Relaxed crystal structures

TlSc4N3 (P63/mmc), relaxed in r2SCAN:
{"group": "P6_3/mmc", "cell": {"a": 3.236, "c": 25.109}, "sites": [["Tl", "2c", "1/3", "2/3", 0.25], ["Sc", "4e", 0, 0, 0.1494], ["Sc", "4f", "1/3", "2/3", 0.0497], ["N", "2a", 0, 0, 0], ["N", "4f", "1/3", "2/3", 0.6053]]}
